Relaxed structures from a DFT study of an adlayer of N(CH3)2 on Mo/Si-terminated tetragonal MoSi2(110)

They can include metastable forms and reference structures, such as a clean host or a free molecule. Learned potentials proposed many of the starting structures, and made any amorphous part.

A slab (C10H30Mo28N5Si56), relaxed in rev-vdW-DF2 with the first 42 atoms held:
129
Lattice="12.0174 0 0 -6.0044 10.4182 0 0 0 25" pbc="T T F"
Si 10.746 0.245 6
Mo 8.155 0.744 6
Si 5.564 1.243 6
Si 3.021 1.733 6
Mo 0.43 2.232 6
Si 9.857 2.732 6
Si 7.314 3.222 6
Mo 4.723 3.721 6
Si 2.132 4.22 6
Si -0.411 4.71 6
Mo -3.002 5.209 6
Si 6.424 5.708 6
Si 3.881 6.198 6
Mo 1.29 6.697 6
Si -1.301 7.197 6
Si -3.844 7.686 6
Mo 5.583 8.186 6
Si 2.992 8.685 6
Si 0.449 9.175 6
Mo -2.142 9.674 6
Si -4.733 10.173 6
Mo 0 0 8.274
Si 9.426 0.499 8.274
Si 6.884 0.989 8.274
Mo 4.293 1.488 8.274
Si 1.702 1.988 8.274
Si -0.841 2.477 8.274
Mo 8.585 2.977 8.274
Si 5.994 3.476 8.274
Si 3.451 3.966 8.274
Mo 0.86 4.465 8.274
Si -1.731 4.964 8.274
Si 7.744 5.454 8.274
Mo 5.153 5.953 8.274
Si 2.562 6.452 8.274
Si 0.019 6.942 8.274
Mo -2.572 7.441 8.274
Si 6.854 7.941 8.274
Si 4.312 8.431 8.274
Mo 1.721 8.93 8.274
Si -0.871 9.429 8.274
Si -3.413 9.919 8.274
Si 10.765 0.249 10.549
Mo 8.146 0.74 10.526
Si 3.026 1.735 10.521
Mo 0.423 2.231 10.5
Mo 4.737 3.741 10.518
Si 2.136 4.22 10.547
Mo 9.012 5.197 10.537
Mo 1.305 6.719 10.524
Mo 5.582 8.17 10.536
Mo -2.146 9.669 10.52
Si 5.561 1.222 10.561
Si 9.859 2.74 10.613
Si 7.318 3.223 10.573
Si -0.416 4.691 10.562
Si 6.428 5.712 10.569
Si 3.886 6.194 10.582
Si -1.313 7.207 10.566
Si -3.842 7.692 10.586
Si 2.989 8.686 10.578
Si 0.442 9.177 10.607
Si -4.74 10.179 10.552
Si 9.438 0.592 12.674
Mo 4.272 1.474 12.679
Si 1.728 2.047 12.703
Mo 0.873 4.456 12.686
Si 0.044 6.911 12.726
Si -3.444 10.002 12.738
Mo 11.983 0.032 12.758
Si 6.856 0.977 12.811
Si 5.939 3.422 12.79
Si 3.479 3.931 12.815
Si -1.699 4.989 12.818
Si 7.785 5.557 12.785
Si 2.524 6.417 12.809
Mo -2.54 7.44 12.776
Si 4.359 8.45 12.799
Mo 8.554 3.011 12.906
Mo 5.171 5.943 12.89
Si 6.854 8.028 12.855
Mo 1.754 8.96 12.914
Si -0.785 2.506 13.173
Si -0.939 9.474 13.175
N -0.41 1.387 14.69
N -1.687 8.526 14.692
H 9.623 0.649 14.954
N 8.516 3.261 14.964
N 5.147 5.951 14.958
H -0.025 7.21 15.005
N 1.864 9.07 14.97
H 1.53 2.199 15.093
H -3.211 9.969 15.088
H 3.416 7.632 15.205
H 6.545 2.52 15.267
H -1.527 3.977 15.325
H 6.39 0.135 15.355
H 3.201 5.217 15.4
C 10.546 0.808 15.528
H 7.144 6.419 15.546
C -0.907 7.601 15.535
H 6.031 7.798 15.513
C 0.688 1.721 15.614
C -2.616 9.208 15.611
H 4.505 4.053 15.684
C 7.321 3.101 15.781
C 9.48 3.992 15.762
C 4.246 5.13 15.753
H -1.534 6.746 15.834
C 6.094 6.715 15.754
C 2.671 8.181 15.793
C 1.219 10.035 15.848
H -2.841 5.061 15.85
H 4.873 10.249 15.918
H 6.892 4.088 16.046
H 1.055 0.802 16.104
H -3.308 8.473 16.058
H 7.945 0.384 16.19
H 2.029 7.433 16.31
H 10.31 1.472 16.38
H 0.334 2.418 16.398
H -0.555 8.111 16.447
H -2.059 9.712 16.424
H 3.205 8.743 16.586
H 7.563 2.591 16.737
H 9.54 3.59 16.794
H 4.265 5.42 16.819
H 5.917 6.592 16.837
H 0.831 9.548 16.764

A slab (C10H30Mo28N5Si56), relaxed in rev-vdW-DF2 with the first 42 atoms held:
129
Lattice="12.0174 0 0 -6.0044 10.4182 0 0 0 25" pbc="T T F"
Si 10.746 0.245 6
Mo 8.155 0.744 6
Si 5.564 1.243 6
Si 3.021 1.733 6
Mo 0.43 2.232 6
Si 9.857 2.732 6
Si 7.314 3.222 6
Mo 4.723 3.721 6
Si 2.132 4.22 6
Si -0.411 4.71 6
Mo -3.002 5.209 6
Si 6.424 5.708 6
Si 3.881 6.198 6
Mo 1.29 6.697 6
Si -1.301 7.197 6
Si -3.844 7.686 6
Mo 5.583 8.186 6
Si 2.992 8.685 6
Si 0.449 9.175 6
Mo -2.142 9.674 6
Si -4.733 10.173 6
Mo 0 0 8.274
Si 9.426 0.499 8.274
Si 6.884 0.989 8.274
Mo 4.293 1.488 8.274
Si 1.702 1.988 8.274
Si -0.841 2.477 8.274
Mo 8.585 2.977 8.274
Si 5.994 3.476 8.274
Si 3.451 3.966 8.274
Mo 0.86 4.465 8.274
Si -1.731 4.964 8.274
Si 7.744 5.454 8.274
Mo 5.153 5.953 8.274
Si 2.562 6.452 8.274
Si 0.019 6.942 8.274
Mo -2.572 7.441 8.274
Si 6.854 7.941 8.274
Si 4.312 8.431 8.274
Mo 1.721 8.93 8.274
Si -0.871 9.429 8.274
Si -3.413 9.919 8.274
Mo 8.147 0.725 10.522
Si 3.029 1.735 10.52
Mo 0.433 2.231 10.485
Mo 4.73 3.746 10.506
Si 2.138 4.221 10.548
Si -0.413 4.69 10.54
Mo -3.003 5.212 10.52
Mo 1.305 6.716 10.517
Mo 5.581 8.174 10.543
Mo -2.147 9.668 10.517
Si 10.769 0.254 10.557
Si 5.565 1.224 10.564
Si 9.869 2.736 10.602
Si 7.336 3.231 10.559
Si 6.439 5.713 10.608
Si 3.888 6.2 10.583
Si -1.321 7.208 10.562
Si -3.846 7.668 10.607
Si 2.989 8.686 10.577
Si 0.44 9.176 10.622
Si -4.737 10.176 10.556
Si 9.45 0.635 12.686
Mo 4.282 1.499 12.681
Si 1.719 2.053 12.688
Si 5.967 3.466 12.713
Mo 0.859 4.462 12.682
Si -1.689 5.002 12.726
Si 0.044 6.941 12.713
Si -3.428 10.01 12.74
Mo 11.994 0.036 12.769
Si 6.86 1.01 12.821
Mo 8.554 2.985 12.771
Si 3.476 3.945 12.813
Si 2.518 6.416 12.801
Mo -2.538 7.443 12.782
Si 4.353 8.488 12.794
Mo 5.151 5.968 12.893
Si 6.861 8.005 12.856
Mo 1.74 8.959 12.914
Si -0.845 2.532 13.232
Si 7.822 5.479 13.196
Si -0.957 9.47 13.183
N -0.392 1.4 14.707
N 8.148 4.302 14.701
N -1.668 8.554 14.728
H 9.673 0.59 15
H 6.139 3.623 14.991
N 5.085 6.041 14.97
H -0.034 7.206 15.042
N 1.807 9.21 14.961
H 1.536 2.256 15.075
H -1.898 5.016 15.098
H -3.208 9.987 15.091
H 3.369 7.803 15.232
H 6.259 0.212 15.317
H 3.06 5.543 15.436
H 6.994 6.826 15.479
C 10.578 0.836 15.571
C 0.709 1.771 15.614
C 7.075 3.762 15.551
H 4.198 4.203 15.563
C 9.26 4.579 15.622
C -0.857 7.684 15.594
C -2.599 9.249 15.632
C 4.098 5.296 15.735
H 5.657 7.962 15.703
C 5.936 6.889 15.792
C 2.631 8.365 15.815
C 1.163 10.219 15.786
H 7.377 2.777 15.946
H 7.849 0.656 15.976
H -1.491 6.895 16.024
H 4.943 10.324 16.036
H 1.099 0.87 16.117
H 9.592 3.641 16.1
H -3.281 8.52 16.104
H 10.302 1.546 16.376
H 0.35 2.478 16.387
H 6.871 4.438 16.401
H 8.942 5.281 16.418
H 2.004 7.632 16.367
H -0.422 8.26 16.428
H -2.046 9.784 16.429
H 3.171 8.962 16.577
H 4.19 5.486 16.819
H 0.885 9.814 16.778
H 5.879 6.614 16.86

A slab (C10H30Mo28N5Si56), relaxed in rev-vdW-DF2 with the first 42 atoms held:
129
Lattice="12.0174 0 0 -6.0044 10.4182 0 0 0 25" pbc="T T F"
Si 10.746 0.245 6
Mo 8.155 0.744 6
Si 5.564 1.243 6
Si 3.021 1.733 6
Mo 0.43 2.232 6
Si 9.857 2.732 6
Si 7.314 3.222 6
Mo 4.723 3.721 6
Si 2.132 4.22 6
Si -0.411 4.71 6
Mo -3.002 5.209 6
Si 6.424 5.708 6
Si 3.881 6.198 6
Mo 1.29 6.697 6
Si -1.301 7.197 6
Si -3.844 7.686 6
Mo 5.583 8.186 6
Si 2.992 8.685 6
Si 0.449 9.175 6
Mo -2.142 9.674 6
Si -4.733 10.173 6
Mo 0 0 8.274
Si 9.426 0.499 8.274
Si 6.884 0.989 8.274
Mo 4.293 1.488 8.274
Si 1.702 1.988 8.274
Si -0.841 2.477 8.274
Mo 8.585 2.977 8.274
Si 5.994 3.476 8.274
Si 3.451 3.966 8.274
Mo 0.86 4.465 8.274
Si -1.731 4.964 8.274
Si 7.744 5.454 8.274
Mo 5.153 5.953 8.274
Si 2.562 6.452 8.274
Si 0.019 6.942 8.274
Mo -2.572 7.441 8.274
Si 6.854 7.941 8.274
Si 4.312 8.431 8.274
Mo 1.721 8.93 8.274
Si -0.871 9.429 8.274
Si -3.413 9.919 8.274
Mo 8.15 0.724 10.54
Mo 0.435 2.229 10.547
Si 9.862 2.736 10.545
Si 7.315 3.226 10.547
Mo 4.72 3.725 10.53
Mo -3.002 5.209 10.507
Mo 1.293 6.694 10.53
Si -1.302 7.193 10.547
Si -3.849 7.683 10.545
Mo 5.578 8.189 10.547
Mo -2.137 9.695 10.541
Si 10.746 0.246 10.571
Si 5.564 1.249 10.574
Si 3.029 1.728 10.572
Si 2.124 4.219 10.556
Si -0.405 4.709 10.582
Si 6.418 5.71 10.582
Si 3.889 6.2 10.557
Si 2.984 8.691 10.572
Si 0.448 9.171 10.574
Si -4.732 10.173 10.571
Mo 8.601 2.978 12.679
Mo -2.587 7.442 12.68
Si 9.387 0.545 12.82
Si 6.924 1.049 12.826
Si 1.69 1.994 12.78
Si -0.862 2.463 12.801
Si 6.035 3.478 12.785
Si 3.462 3.958 12.752
Si -1.771 4.979 12.815
Si 7.785 5.439 12.816
Si 2.551 6.462 12.752
Si -0.022 6.944 12.784
Si 6.875 7.957 12.802
Si 4.323 8.427 12.779
Si -0.911 9.372 12.827
Si -3.374 9.874 12.821
Mo 0 0.001 12.907
Mo 4.308 1.52 12.894
Mo 0.874 4.476 12.903
Mo 5.138 5.944 12.903
Mo 1.705 8.901 12.894
N 0.001 0.005 14.986
N 4.356 1.508 14.951
N 0.812 4.504 14.951
N 5.196 5.926 14.951
N 1.66 8.919 14.951
H 7.01 4.863 15.24
H -1.004 5.566 15.237
H 2.377 0.829 15.259
H 10.851 1.757 15.286
H 6.226 2.465 15.251
H 2.792 3.791 15.258
H 3.227 6.671 15.253
H -0.201 7.945 15.253
H -4.84 8.669 15.291
H 3.632 9.618 15.26
C 3.357 0.831 15.755
C -0.566 1.03 15.848
C 5.439 1.942 15.81
C 1.857 3.976 15.807
C -0.334 4.867 15.763
C 6.334 5.552 15.769
C 4.16 6.48 15.802
C 0.581 8.476 15.812
C 2.652 9.61 15.754
H 8.359 0.252 15.923
C 6.586 9.405 15.852
H -2.359 10.187 15.929
H -0.941 3.976 16.031
H 6.935 6.44 16.059
H 5.915 1.08 16.328
H 1.545 3.017 16.268
H 4.487 7.44 16.25
H 0.097 9.332 16.329
H 0.236 1.578 16.384
H 5.788 8.867 16.404
H 10.806 0.584 16.631
H 5.063 2.621 16.604
H 2.069 4.674 16.64
H 3.94 5.796 16.645
H 0.964 7.8 16.605
H -4.776 9.856 16.624
H 3.244 1.309 16.748
H 6.003 5.06 16.705
H -0.013 5.343 16.71
H 2.767 9.137 16.75

A slab (C10H30Mo28N5Si56), relaxed in rev-vdW-DF2 with the first 42 atoms held:
129
Lattice="12.0174 0 0 -6.0044 10.4182 0 0 0 25" pbc="T T F"
Si 10.746 0.245 6
Mo 8.155 0.744 6
Si 5.564 1.243 6
Si 3.021 1.733 6
Mo 0.43 2.232 6
Si 9.857 2.732 6
Si 7.314 3.222 6
Mo 4.723 3.721 6
Si 2.132 4.22 6
Si -0.411 4.71 6
Mo -3.002 5.209 6
Si 6.424 5.708 6
Si 3.881 6.198 6
Mo 1.29 6.697 6
Si -1.301 7.197 6
Si -3.844 7.686 6
Mo 5.583 8.186 6
Si 2.992 8.685 6
Si 0.449 9.175 6
Mo -2.142 9.674 6
Si -4.733 10.173 6
Mo 0 0 8.274
Si 9.426 0.499 8.274
Si 6.884 0.989 8.274
Mo 4.293 1.488 8.274
Si 1.702 1.988 8.274
Si -0.841 2.477 8.274
Mo 8.585 2.977 8.274
Si 5.994 3.476 8.274
Si 3.451 3.966 8.274
Mo 0.86 4.465 8.274
Si -1.731 4.964 8.274
Si 7.744 5.454 8.274
Mo 5.153 5.953 8.274
Si 2.562 6.452 8.274
Si 0.019 6.942 8.274
Mo -2.572 7.441 8.274
Si 6.854 7.941 8.274
Si 4.312 8.431 8.274
Mo 1.721 8.93 8.274
Si -0.871 9.429 8.274
Si -3.413 9.919 8.274
Mo 8.147 0.725 10.522
Si 3.028 1.735 10.52
Mo 0.433 2.231 10.485
Mo 4.729 3.746 10.505
Si 2.138 4.221 10.548
Si -0.414 4.69 10.54
Mo -3.003 5.212 10.52
Mo 1.305 6.716 10.517
Mo 5.581 8.174 10.544
Mo -2.147 9.668 10.517
Si 10.769 0.253 10.557
Si 5.565 1.224 10.564
Si 9.869 2.736 10.602
Si 7.335 3.231 10.559
Si 6.438 5.713 10.609
Si 3.888 6.2 10.583
Si -1.321 7.208 10.563
Si -3.846 7.668 10.607
Si 2.989 8.686 10.577
Si 0.44 9.176 10.622
Si -4.737 10.175 10.556
Si 9.45 0.636 12.685
Mo 4.282 1.499 12.68
Si 1.718 2.054 12.688
Si 5.966 3.465 12.713
Mo 0.859 4.462 12.682
Si -1.689 5.003 12.726
Si 0.044 6.941 12.714
Si -3.428 10.01 12.74
Mo 11.993 0.036 12.769
Si 6.86 1.01 12.821
Mo 8.554 2.985 12.771
Si 3.476 3.945 12.813
Si 2.518 6.416 12.801
Mo -2.539 7.443 12.782
Si 4.353 8.488 12.794
Mo 5.152 5.968 12.894
Si 6.86 8.005 12.857
Mo 1.739 8.96 12.913
Si -0.845 2.532 13.233
Si 7.822 5.478 13.196
Si -0.958 9.47 13.184
N -0.393 1.399 14.708
N 8.149 4.302 14.702
N -1.67 8.554 14.728
H 9.67 0.593 14.999
H 6.14 3.624 14.991
N 5.087 6.038 14.97
H -0.035 7.207 15.043
N 1.807 9.21 14.961
H 1.536 2.252 15.075
H -1.898 5.021 15.098
H -3.211 9.986 15.091
H 3.372 7.805 15.231
H 6.256 0.207 15.321
H 3.062 5.548 15.442
H 6.993 6.837 15.469
C 10.577 0.835 15.57
C 0.708 1.769 15.614
C 7.077 3.761 15.551
H 4.193 4.2 15.555
C 9.261 4.581 15.623
C -0.857 7.687 15.595
C -2.601 9.25 15.632
C 4.1 5.293 15.735
H 5.646 7.955 15.723
C 5.938 6.884 15.794
C 2.631 8.363 15.813
C 1.164 10.22 15.785
H 7.379 2.776 15.944
H 7.848 0.661 15.965
H -1.49 6.899 16.029
H 4.939 10.322 16.034
H 1.096 0.867 16.118
H 9.596 3.643 16.099
H -3.282 8.521 16.105
H 10.302 1.544 16.377
H 0.349 2.476 16.387
H 6.873 4.436 16.402
H 8.942 5.281 16.419
H 2.004 7.626 16.361
H -0.42 8.265 16.427
H -2.048 9.787 16.427
H 3.167 8.958 16.579
H 4.197 5.474 16.82
H 0.896 9.819 16.781
H 5.896 6.595 16.86

A slab (C12H36Mo28N6Si56), relaxed in rev-vdW-DF2 with the first 42 atoms held:
138
Lattice="12.0174 0 0 -6.0044 10.4182 0 0 0 25" pbc="T T F"
Si 10.746 0.245 6
Mo 8.155 0.744 6
Si 5.564 1.243 6
Si 3.021 1.733 6
Mo 0.43 2.232 6
Si 9.857 2.732 6
Si 7.314 3.222 6
Mo 4.723 3.721 6
Si 2.132 4.22 6
Si -0.411 4.71 6
Mo -3.002 5.209 6
Si 6.424 5.708 6
Si 3.881 6.198 6
Mo 1.29 6.697 6
Si -1.301 7.197 6
Si -3.844 7.686 6
Mo 5.583 8.186 6
Si 2.992 8.685 6
Si 0.449 9.175 6
Mo -2.142 9.674 6
Si -4.733 10.173 6
Mo 0 0 8.274
Si 9.426 0.499 8.274
Si 6.884 0.989 8.274
Mo 4.293 1.488 8.274
Si 1.702 1.988 8.274
Si -0.841 2.477 8.274
Mo 8.585 2.977 8.274
Si 5.994 3.476 8.274
Si 3.451 3.966 8.274
Mo 0.86 4.465 8.274
Si -1.731 4.964 8.274
Si 7.744 5.454 8.274
Mo 5.153 5.953 8.274
Si 2.562 6.452 8.274
Si 0.019 6.942 8.274
Mo -2.572 7.441 8.274
Si 6.854 7.941 8.274
Si 4.312 8.431 8.274
Mo 1.721 8.93 8.274
Si -0.871 9.429 8.274
Si -3.413 9.919 8.274
Mo 8.15 0.714 10.531
Mo 0.438 2.228 10.538
Si 9.859 2.735 10.533
Si 7.315 3.218 10.536
Mo 4.715 3.726 10.537
Mo -2.997 5.24 10.528
Mo 1.289 6.704 10.549
Mo 5.583 8.188 10.549
Si 10.748 0.246 10.56
Si 5.56 1.244 10.582
Si 3.032 1.731 10.568
Si 2.12 4.221 10.563
Si -0.404 4.712 10.58
Si 6.42 5.704 10.562
Si 3.881 6.196 10.555
Si -1.302 7.199 10.559
Si -3.844 7.684 10.569
Si 2.993 8.687 10.57
Si 0.447 9.174 10.562
Mo -2.141 9.669 10.55
Si -4.73 10.177 10.552
Mo 8.596 2.977 12.661
Si 9.391 0.555 12.799
Si 6.931 1.041 12.815
Si 1.7 2.031 12.788
Si -0.865 2.471 12.78
Si 6.024 3.47 12.776
Si 3.441 3.93 12.78
Si -1.773 4.917 12.803
Si 7.773 5.388 12.794
Si 2.562 6.456 12.773
Si 0.007 6.98 12.8
Si 6.807 7.947 12.786
Si 4.365 8.421 12.799
Si -0.862 9.394 12.814
Si -3.405 9.925 12.777
Mo 0.021 0.035 12.892
Mo 4.318 1.478 12.883
Mo 0.834 4.488 12.885
Mo 5.135 5.909 12.887
Mo -2.623 7.463 12.898
Mo 1.762 8.906 12.893
N 4.411 1.418 14.945
N 0.718 4.593 14.944
N 0.053 0.158 14.965
N 5.148 5.761 14.955
N -2.815 7.386 14.956
N 1.96 8.938 14.955
H -1.184 5.505 15.141
H 3.701 10.128 15.15
H 6.513 1.552 15.209
H -0.291 2.232 15.197
H 6.319 4.005 15.213
H 7.357 6.358 15.157
H 2.322 1.47 15.262
H 2.724 4.043 15.308
H 4.134 7.584 15.311
H 6.63 8.566 15.31
H 0.556 7.417 15.364
H -1.365 8.849 15.401
C -0.463 4.913 15.724
C -3.711 6.507 15.691
C 2.809 9.836 15.719
C -0.287 1.308 15.788
C 3.259 1.322 15.813
C 5.601 1.266 15.755
C 1.805 4.302 15.849
C 5.612 4.644 15.761
H 8.756 5.503 15.846
C 4.523 6.714 15.851
C 1.224 8.109 15.886
C -2.038 8.151 15.909
C 6.433 9.493 15.859
H 8.271 0.346 15.998
H 5.731 0.217 16.095
H -0.99 4.002 16.078
H 4.764 4.011 16.09
H 3.213 0.328 16.302
H 10.735 1.194 16.264
H 3.682 6.243 16.399
H -4.675 9.758 16.438
H 1.552 3.466 16.532
H 2.015 5.179 16.498
H 1.917 7.514 16.516
H 0.441 1.43 16.616
H 3.314 2.068 16.633
H -0.195 5.496 16.629
H 5.239 7.057 16.625
H -1.44 7.49 16.569
H -2.707 8.73 16.578
H 0.626 8.728 16.588
H 5.633 9.303 16.602
H 5.544 1.891 16.671
H 6.121 5.002 16.68
H -3.949 6.921 16.69
H 3.148 9.361 16.662

A slab (C12H36Mo28N6Si56), relaxed in rev-vdW-DF2 with the first 42 atoms held:
138
Lattice="12.0174 0 0 -6.0044 10.4182 0 0 0 25" pbc="T T F"
Si 10.746 0.245 6
Mo 8.155 0.744 6
Si 5.564 1.243 6
Si 3.021 1.733 6
Mo 0.43 2.232 6
Si 9.857 2.732 6
Si 7.314 3.222 6
Mo 4.723 3.721 6
Si 2.132 4.22 6
Si -0.411 4.71 6
Mo -3.002 5.209 6
Si 6.424 5.708 6
Si 3.881 6.198 6
Mo 1.29 6.697 6
Si -1.301 7.197 6
Si -3.844 7.686 6
Mo 5.583 8.186 6
Si 2.992 8.685 6
Si 0.449 9.175 6
Mo -2.142 9.674 6
Si -4.733 10.173 6
Mo 0 0 8.274
Si 9.426 0.499 8.274
Si 6.884 0.989 8.274
Mo 4.293 1.488 8.274
Si 1.702 1.988 8.274
Si -0.841 2.477 8.274
Mo 8.585 2.977 8.274
Si 5.994 3.476 8.274
Si 3.451 3.966 8.274
Mo 0.86 4.465 8.274
Si -1.731 4.964 8.274
Si 7.744 5.454 8.274
Mo 5.153 5.953 8.274
Si 2.562 6.452 8.274
Si 0.019 6.942 8.274
Mo -2.572 7.441 8.274
Si 6.854 7.941 8.274
Si 4.312 8.431 8.274
Mo 1.721 8.93 8.274
Si -0.871 9.429 8.274
Si -3.413 9.919 8.274
Si 10.757 0.249 10.534
Mo 8.163 0.748 10.511
Mo 0.408 2.221 10.522
Mo 4.737 3.726 10.526
Si 2.117 4.208 10.522
Mo 1.292 6.704 10.502
Si 0.466 9.174 10.549
Mo -2.149 9.665 10.524
Si 5.587 1.24 10.556
Si 3.011 1.736 10.594
Si 9.852 2.74 10.569
Si 7.317 3.198 10.602
Si -0.415 4.712 10.554
Mo 8.998 5.211 10.559
Si 6.409 5.703 10.565
Si 3.893 6.195 10.576
Si -1.312 7.195 10.581
Si -3.848 7.688 10.576
Mo 5.584 8.194 10.567
Si 2.99 8.687 10.56
Si -4.746 10.197 10.567
Si 9.43 0.557 12.662
Si 3.397 3.95 12.671
Mo 0.892 4.469 12.678
Si -0.859 9.476 12.694
Si -3.43 9.925 12.714
Mo 4.255 1.481 12.759
Si -0.735 2.531 12.817
Si 5.93 3.43 12.815
Si -1.685 4.938 12.804
Si 7.711 5.482 12.776
Si 2.516 6.485 12.762
Si 0.052 6.919 12.791
Si 6.828 7.977 12.833
Si 4.271 8.463 12.805
Mo 1.697 8.946 12.751
Mo -0.019 0.042 12.925
Mo 8.553 2.99 12.904
Mo 5.098 5.948 12.923
Mo -2.543 7.441 12.893
Si 6.832 0.969 13.18
Si 1.768 2.056 13.264
N 1.287 10.265 14.671
N 2.953 1.798 14.756
N -2.289 7.402 14.944
N 11.81 0.16 15.004
H 9.308 0.48 14.95
N 8.352 3.132 14.968
N 4.774 6.052 14.974
H 3.418 3.86 15.05
H -0.183 7.168 15.134
H -0.692 9.544 15.064
H -3.575 10.187 15.082
H 2.667 5.829 15.197
H 0.032 2.252 15.338
H 6.313 3.636 15.282
H 5.575 8.501 15.32
H -1.726 3.853 15.382
H -4.247 8.011 15.399
C 8.467 0.065 15.52
H 6.674 1.941 15.516
H 6.784 5.708 15.507
H 3.265 7.466 15.481
C 2.835 0.627 15.63
C 3.271 2.938 15.626
C 3.524 6.393 15.622
C 0.237 9.805 15.59
C 7.093 2.947 15.663
C -1.122 6.915 15.657
C -0.332 1.344 15.84
C 9.301 3.784 15.848
H -1.128 5.814 15.755
C -3.33 7.699 15.906
C 5.66 9.432 15.889
H 2.777 9.515 15.942
H 3.824 0.35 16.024
C 5.818 5.926 15.976
H 10.63 1.517 16.123
H 8.968 4.81 16.107
H 0.594 8.915 16.13
H 4.214 2.74 16.168
H 6.011 0.169 16.341
H 8.241 0.749 16.36
H 2.467 3.106 16.369
H 2.175 0.839 16.49
H -3.566 6.813 16.532
H 4.765 9.534 16.535
H 5.925 6.852 16.574
H -3.017 8.498 16.61
H 6.522 9.358 16.585
H 5.583 5.116 16.697
H 3.557 6.189 16.708
H -1.066 7.343 16.676
H 0.223 1.224 16.792
H 7.19 3.123 16.751
H 9.408 3.233 16.806

A slab (C12H36Mo28N6Si56), relaxed in rev-vdW-DF2 with the first 42 atoms held:
138
Lattice="12.0174 0 0 -6.0044 10.4182 0 0 0 25" pbc="T T F"
Si 10.746 0.245 6
Mo 8.155 0.744 6
Si 5.564 1.243 6
Si 3.021 1.733 6
Mo 0.43 2.232 6
Si 9.857 2.732 6
Si 7.314 3.222 6
Mo 4.723 3.721 6
Si 2.132 4.22 6
Si -0.411 4.71 6
Mo -3.002 5.209 6
Si 6.424 5.708 6
Si 3.881 6.198 6
Mo 1.29 6.697 6
Si -1.301 7.197 6
Si -3.844 7.686 6
Mo 5.583 8.186 6
Si 2.992 8.685 6
Si 0.449 9.175 6
Mo -2.142 9.674 6
Si -4.733 10.173 6
Mo 0 0 8.274
Si 9.426 0.499 8.274
Si 6.884 0.989 8.274
Mo 4.293 1.488 8.274
Si 1.702 1.988 8.274
Si -0.841 2.477 8.274
Mo 8.585 2.977 8.274
Si 5.994 3.476 8.274
Si 3.451 3.966 8.274
Mo 0.86 4.465 8.274
Si -1.731 4.964 8.274
Si 7.744 5.454 8.274
Mo 5.153 5.953 8.274
Si 2.562 6.452 8.274
Si 0.019 6.942 8.274
Mo -2.572 7.441 8.274
Si 6.854 7.941 8.274
Si 4.312 8.431 8.274
Mo 1.721 8.93 8.274
Si -0.871 9.429 8.274
Si -3.413 9.919 8.274
Mo 8.156 0.748 10.535
Si 5.574 1.245 10.526
Mo 0.406 2.213 10.517
Mo 4.736 3.726 10.516
Si 2.112 4.207 10.516
Si -0.412 4.708 10.547
Mo 9.001 5.208 10.547
Mo 1.296 6.72 10.519
Mo -2.143 9.666 10.53
Si 10.747 0.249 10.572
Si 3.003 1.734 10.595
Si 9.856 2.731 10.564
Si 7.312 3.225 10.578
Si 6.407 5.705 10.564
Si 3.884 6.199 10.58
Si -1.313 7.199 10.58
Si -3.844 7.684 10.57
Mo 5.58 8.191 10.569
Si 2.98 8.694 10.569
Si 0.451 9.173 10.579
Si -4.747 10.19 10.564
Si 3.399 3.951 12.658
Mo 0.888 4.465 12.673
Si -3.414 9.915 12.722
Si 9.399 0.523 12.776
Si 6.838 1.04 12.781
Mo 4.243 1.5 12.751
Si -0.73 2.504 12.81
Si 5.922 3.452 12.826
Si -1.694 4.916 12.789
Si 7.73 5.471 12.763
Si 2.517 6.445 12.808
Si 0.034 6.887 12.764
Si 6.852 7.967 12.827
Si 4.283 8.425 12.799
Si -0.889 9.49 12.785
Mo 12.003 0.006 12.923
Mo 8.572 2.979 12.897
Mo 5.121 5.933 12.907
Mo -2.525 7.415 12.902
Mo 1.675 8.977 12.879
Si 1.742 2.038 13.246
N 2.943 1.79 14.725
N -2.217 7.295 14.942
N 1.507 9.158 14.927
N 11.88 0.074 15.01
N 8.493 3.06 14.968
H 3.205 3.882 15.007
N 4.952 5.923 14.962
H -0.096 7.127 15.121
H -3.47 10.15 15.067
H 2.975 6.68 15.222
H -0.598 9.232 15.19
H -0.143 2.183 15.302
H 6.563 2.229 15.269
H -1.631 3.938 15.297
H 6.889 5.129 15.284
H 3.562 8.932 15.252
H -4.2 7.776 15.412
H 5.863 8.407 15.398
C 2.888 0.62 15.607
C 3.209 2.949 15.585
C -1.027 6.822 15.63
H -0.993 5.72 15.69
C 2.681 9.353 15.741
C 0.334 9.562 15.674
H 6.272 0.244 15.771
C -0.415 1.25 15.816
C 7.475 2.49 15.826
C 9.447 3.738 15.824
C 5.998 5.441 15.841
C 3.834 6.31 15.801
H 8.893 0.014 15.908
C -3.26 7.534 15.912
C 5.918 9.365 15.93
H 3.895 0.399 15.999
H 10.522 1.301 16.058
H 4.203 2.851 16.057
H 9.034 4.701 16.188
H 7.853 1.58 16.333
H 2.442 3.032 16.38
H 5.636 4.578 16.437
H 3.483 5.46 16.422
H 2.214 0.805 16.463
H 4.136 7.101 16.516
H -5.175 9.388 16.541
H 7.194 3.191 16.636
H 6.293 6.223 16.572
H -3.434 6.644 16.553
H -2.993 8.364 16.601
H 9.68 3.136 16.725
H -0.983 7.214 16.663
H 2.568 8.882 16.741
H 0.354 9.143 16.701
H 5.084 9.413 16.656
H 0.124 1.217 16.784
